Relaxed surfaces of Zr2Sn (P-62m)

Miller indices refer to the conventional cell with roughly a = 8.0 Å, c = 3.8 Å. A slab's termination, or an adsorbate's site, needn't be the most stable one. Unless it was free, the lattice is the bulk crystal's, which may come from another functional.

A (11-21) slab (12 Sn and 24 Zr atoms), relaxed in r2SCAN with the first 18 atoms held:
36
Lattice="8.7515 0 0 -1.7372 8.5773 0 0 0 24.6951" pbc="T T F"
Zr 0.846 1.034 10.332
Sn 2.639 3.226 10.27
Zr 5.801 7.093 10.817
Zr 5.345 3.74 10.931
Zr 2.605 5.981 10.931
Zr 4.042 0.647 11.382
Zr -0.168 4.09 11.382
Sn 7.014 1.443 11.655
Sn 0.022 7.161 11.655
Sn 4.398 5.377 13.04
Zr 2.605 3.185 13.102
Zr 0.546 0.667 13.587
Zr 7.104 5.891 13.701
Zr 4.364 8.132 13.701
Zr 5.801 2.798 14.152
Zr 1.591 6.241 14.152
Sn 3.518 0.735 14.425
Sn 0.022 3.594 14.425
Sn 0.868 1.061 7.251
Zr 6.138 7.506 7.785
Zr 3.579 1.683 8.13
Zr 0.939 3.841 8.13
Zr 4.03 4.928 8.294
Sn 7.055 4.958 8.737
Sn 3.459 7.899 8.737
Zr 6.911 1.942 8.774
Zr 0.531 7.159 8.774
Zr 4.225 5.166 15.909
Sn 6.065 7.416 16.1
Zr 2.303 2.816 16.245
Zr 7.958 1.687 16.467
Zr 0.073 8.134 16.467
Zr 7.516 4.845 16.67
Zr 3.257 8.329 16.67
Sn 5.333 2.768 17.263
Sn 1.654 5.776 17.263

A (11-21) slab (24 Sn and 48 Zr atoms), relaxed in r2SCAN with the first 26 atoms held:
72
Lattice="8.7515 0 0 3.4744 17.1546 0 0 0 26.0801" pbc="T T F"
Zr 1.569 4.488 11.382
Zr 5.779 7.93 11.382
Zr 3.307 13.065 11.382
Zr 7.516 16.507 11.382
Sn 1.759 1.416 11.655
Sn 8.751 7.134 11.655
Sn 3.496 9.994 11.655
Sn 10.489 15.712 11.655
Sn 6.135 3.2 13.04
Sn 7.872 11.777 13.04
Zr 4.342 5.392 13.102
Zr 6.079 13.97 13.102
Zr 2.283 7.91 13.587
Zr 4.02 16.488 13.587
Zr 6.101 0.445 13.701
Zr 8.841 2.686 13.701
Zr 7.838 9.023 13.701
Zr 10.578 11.264 13.701
Zr 3.328 2.337 14.152
Zr 7.538 5.779 14.152
Zr 5.066 10.914 14.152
Zr 9.275 14.356 14.152
Sn 1.759 4.983 14.425
Sn 5.255 7.843 14.425
Sn 3.496 13.561 14.425
Sn 6.992 16.42 14.425
Sn 4.381 16.075 7.132
Zr 7.921 1.051 7.758
Zr 1.784 8.61 7.756
Zr 2.434 5.464 8.03
Zr 4.773 7.321 8.093
Zr 4.378 13.335 8.162
Zr 7.05 15.459 8.151
Zr 7.49 12.223 8.309
Zr 5.8 3.631 8.369
Sn 7.084 9.22 8.642
Sn 10.523 12.049 8.644
Sn 5.207 0.677 8.693
Sn 8.845 3.608 8.67
Zr 10.373 15.152 8.741
Zr 2.249 1.37 8.764
Zr 8.568 6.592 8.821
Zr 4.163 10.129 8.816
Sn 4.353 5.386 10.226
Zr 4.281 16.126 10.181
Zr 2.587 7.56 10.316
Sn 6.09 13.944 10.324
Zr 9.278 10.048 10.702
Zr 7.545 1.483 10.768
Zr 4.356 2.588 10.893
Zr 7.093 4.8 10.909
Zr 6.125 11.124 10.886
Zr 8.858 13.371 10.859
Zr 5.947 3.392 15.912
Zr 7.8 11.9 15.9
Sn 7.759 1.165 16.086
Sn 9.609 9.697 16.073
Zr 4.041 5.761 16.233
Zr 5.839 14.26 16.241
Zr 1.769 0.496 16.493
Zr 9.698 6.865 16.481
Zr 3.592 9.018 16.486
Zr 11.394 15.498 16.518
Zr 4.942 0.164 16.728
Zr 9.245 3.722 16.671
Zr 6.797 8.763 16.665
Zr 11.133 12.283 16.718
Sn 3.391 2.827 17.247
Sn 5.255 11.293 17.249
Sn 8.853 14.278 17.232
Sn 7.067 5.773 17.27
Sn 4.789 15.605 18.514

A (20-21) slab (30 Sn and 60 Zr atoms), relaxed in r2SCAN with the first 28 atoms held:
90
Lattice="11.0802 0 0 5.5573 14.6381 0 0 0 27.8199" pbc="T T F"
Sn 11.097 4.187 11.773
Sn 8.336 11.506 11.773
Zr 9.163 1.779 11.852
Zr 6.402 9.098 11.852
Zr 6.279 0.185 12.628
Zr 3.517 7.504 12.628
Zr 11.378 6.796 13.404
Zr 8.617 14.115 13.404
Sn 0.017 0.007 13.483
Sn 8.336 7.326 13.483
Sn 6.947 2.621 13.91
Zr 9.057 4.509 13.852
Zr 5.838 5.558 13.91
Sn 4.185 9.94 13.91
Zr 6.296 11.829 13.852
Zr 14.157 12.877 13.91
Zr 4.114 2.645 13.968
Zr 12.433 9.964 13.968
Sn 2.796 5.235 14.337
Sn 11.115 12.554 14.337
Zr 11.942 2.828 14.416
Zr 9.18 10.147 14.416
Zr 9.057 1.233 15.192
Zr 6.296 8.552 15.192
Zr 5.838 0.525 15.968
Sn 2.796 1.055 16.047
Zr 3.077 7.844 15.968
Sn 11.115 8.374 16.047
Sn 1.503 1.057 7.862
Zr 6.353 12.89 7.97
Sn 2.849 5.388 8.287
Sn 11.052 12.571 8.334
Sn 9.654 7.682 8.419
Zr 5.84 4.811 8.551
Zr 14.086 12.053 8.552
Zr 11.745 9.759 8.749
Zr 3.665 2.671 8.77
Zr 11.419 3.519 8.932
Zr 6.845 7.74 8.882
Zr 9.934 0.442 8.999
Sn 5.482 10.328 9.032
Zr 8.595 10.751 8.977
Sn 8.366 3.021 9.065
Zr 6.433 0.642 9.487
Zr 3.64 8.007 9.511
Zr 8.752 13.826 9.752
Zr 11.808 6.488 9.978
Zr 8.594 5.693 10.779
Zr 5.793 12.919 10.947
Sn 5.579 6.27 11.029
Sn 13.869 13.585 10.996
Zr 1.229 1.453 11.081
Zr 6.249 3.38 11.233
Zr 9.578 8.854 11.232
Sn 4.081 1.476 11.326
Zr 3.062 4.514 11.334
Zr 14.568 10.731 11.289
Zr 11.366 11.798 11.342
Sn 12.419 8.874 11.367
Sn 9.759 3.697 16.459
Zr 8.629 6.599 16.493
Sn 7.118 10.977 16.492
Zr 5.865 13.924 16.473
Zr 6.902 3.642 16.552
Zr 11.916 5.552 16.56
Zr 4.248 11.002 16.554
Sn 5.589 6.261 16.801
Zr 9.261 12.85 16.763
Sn 13.885 13.605 16.817
Zr 12.112 11.109 16.877
Zr 3.656 3.845 17.023
Zr 11.798 2.298 17.835
Zr 9.292 9.861 18.084
Zr 8.537 1.553 18.321
Zr 5.958 8.777 18.327
Sn 5.569 2.027 18.762
Zr 11.431 7.613 18.832
Sn 14.066 9.337 18.79
Zr 11.691 13.669 18.822
Zr 2.978 0.344 18.896
Zr 3.668 6.496 18.941
Zr 6.654 12.171 19.049
Zr 9.671 4.804 19.078
Zr 6.53 5.001 19.245
Zr 14.578 12.291 19.292
Sn 12.624 4.641 19.37
Sn 10.9 0.082 19.517
Sn 8.418 7.398 19.513
Zr 11.709 10.703 19.854
Sn 9.32 12.374 19.995

A (10-11) slab (12 Sn and 24 Zr atoms), relaxed in r2SCAN with the first 14 atoms held:
36
Lattice="7.8227 0 0 3.9113 7.8288 0 0 0 28.2459" pbc="T T F"
Zr 6.801 0.435 11.782
Sn 3.911 0.012 12.027
Zr 4.683 2.95 12.593
Sn 7.823 2.95 12.593
Sn 3.911 5.887 13.159
Zr 6.801 5.464 13.403
Zr 1.57 0.597 13.956
Zr 2.044 3.933 14.29
Zr 9.392 7.269 14.625
Zr 6.801 2.401 15.177
Sn 3.911 1.979 15.422
Zr 4.683 4.916 15.988
Sn 7.823 4.916 15.988
Sn 7.823 0.024 16.554
Zr 5.735 7.742 8.092
Sn 7.191 1.477 8.187
Zr 9.382 3.315 8.18
Sn 8.023 5.911 8.537
Zr 10.929 6.543 8.951
Zr 4.493 0.972 9.363
Sn 3.884 3.835 9.825
Zr 6.789 3.641 9.983
Zr 1.742 1.703 10.662
Zr 5.601 6.34 10.734
Zr 9.405 5.302 11.264
Zr 6.86 7.425 16.953
Zr 1.603 2.556 17.345
Zr 9.813 5.908 17.722
Zr 5.455 1.332 17.971
Zr 6.832 4.268 18.571
Sn 3.967 3.947 18.873
Zr 4.753 6.845 19.15
Sn 7.814 6.811 19.783
Sn 7.729 1.78 19.933
Zr 2.783 1.581 20.104
Zr 9.283 4.234 20.267

A (10-12) slab (36 Sn and 72 Zr atoms), relaxed in r2SCAN with the first 42 atoms held:
108
Lattice="14.1059 0 0 0 15.6453 0 0 0 26.3061" pbc="T T F"
Sn 8.144 3.911 11.269
Zr 1.091 5.779 11.269
Zr 8.144 7.051 11.269
Sn 8.144 11.734 11.269
Zr 1.091 13.602 11.269
Zr 8.144 14.874 11.269
Zr 13.497 1.022 11.761
Zr 13.497 8.845 11.761
Sn 13.028 3.911 11.897
Sn 13.028 11.734 11.897
Zr 5.533 2.342 12.025
Zr 5.533 10.164 12.025
Zr 4.249 6.253 12.397
Zr 4.249 14.076 12.397
Sn 10.859 0 12.525
Sn 10.859 7.823 12.525
Zr 10.39 4.933 12.661
Zr 10.39 12.756 12.661
Sn 1.637 0 13.153
Zr 8.69 1.868 13.153
Zr 1.637 3.14 13.153
Sn 1.637 7.823 13.153
Zr 8.69 9.69 13.153
Zr 1.637 10.962 13.153
Zr 6.99 4.933 13.645
Zr 6.99 12.756 13.645
Sn 6.521 0 13.781
Sn 6.521 7.823 13.781
Zr 13.131 6.253 13.909
Zr 13.131 14.076 13.909
Zr 11.847 2.342 14.281
Zr 11.847 10.164 14.281
Sn 4.352 3.911 14.409
Sn 4.352 11.734 14.409
Zr 3.883 1.022 14.545
Zr 3.883 8.845 14.545
Sn 9.236 3.911 15.037
Zr 2.183 5.779 15.037
Zr 9.236 7.051 15.037
Sn 9.236 11.734 15.037
Zr 2.183 13.602 15.037
Zr 9.236 14.874 15.037
Sn 6.771 11.851 7.316
Sn 1.781 1.023 7.673
Zr 7.146 14.789 7.985
Zr 12.23 9.097 8.205
Sn 12.123 11.932 8.157
Sn 12.022 3.887 8.274
Zr 4.404 2.284 8.542
Zr 0.309 14.174 8.473
Zr 4.586 10.23 8.619
Sn 9.807 0.042 8.701
Zr 12.943 1.038 8.708
Sn 9.774 7.826 8.818
Zr 9.278 12.706 8.788
Zr 3.195 14.069 8.828
Zr 9.451 4.961 8.925
Zr 3.176 6.206 9.059
Sn 0.535 7.796 9.067
Zr 7.547 1.941 9.293
Zr 7.597 9.733 9.27
Zr 0.587 3.297 9.457
Zr 0.528 10.937 9.551
Zr 5.916 4.808 9.735
Sn 5.496 7.766 9.932
Zr 5.875 12.78 9.97
Sn 5.374 0.049 10.14
Zr 12.047 6.265 10.224
Zr 11.971 14.089 10.215
Zr 2.46 0.876 10.593
Zr 10.747 2.31 10.571
Zr 10.783 10.193 10.58
Sn 3.234 11.697 10.694
Sn 3.282 3.827 10.754
Zr 2.778 8.788 10.756
Zr 0.496 8.788 15.55
Sn 14.098 3.827 15.552
Sn 0.04 11.697 15.613
Zr 0.814 0.876 15.713
Zr 6.633 2.31 15.735
Zr 6.597 10.193 15.726
Zr 5.333 6.265 16.082
Zr 5.409 14.089 16.091
Sn 12.006 0.049 16.166
Zr 11.505 12.78 16.336
Sn 11.884 7.766 16.374
Zr 11.464 4.808 16.571
Zr 2.687 3.297 16.849
Zr 2.746 10.937 16.755
Zr 9.833 1.941 17.013
Zr 9.783 9.733 17.036
Zr 0.098 6.206 17.247
Sn 2.739 7.796 17.239
Zr 7.929 4.961 17.381
Sn 7.606 7.826 17.488
Zr 8.102 12.706 17.518
Zr 0.079 14.069 17.478
Sn 7.573 0.042 17.605
Zr 4.437 1.038 17.598
Zr 12.794 10.23 17.687
Zr 12.976 2.284 17.764
Zr 2.965 14.174 17.833
Sn 5.357 3.887 18.032
Zr 5.15 9.097 18.102
Sn 5.257 11.932 18.149
Zr 10.234 14.789 18.321
Sn 1.493 1.023 18.633
Sn 10.608 11.851 18.99
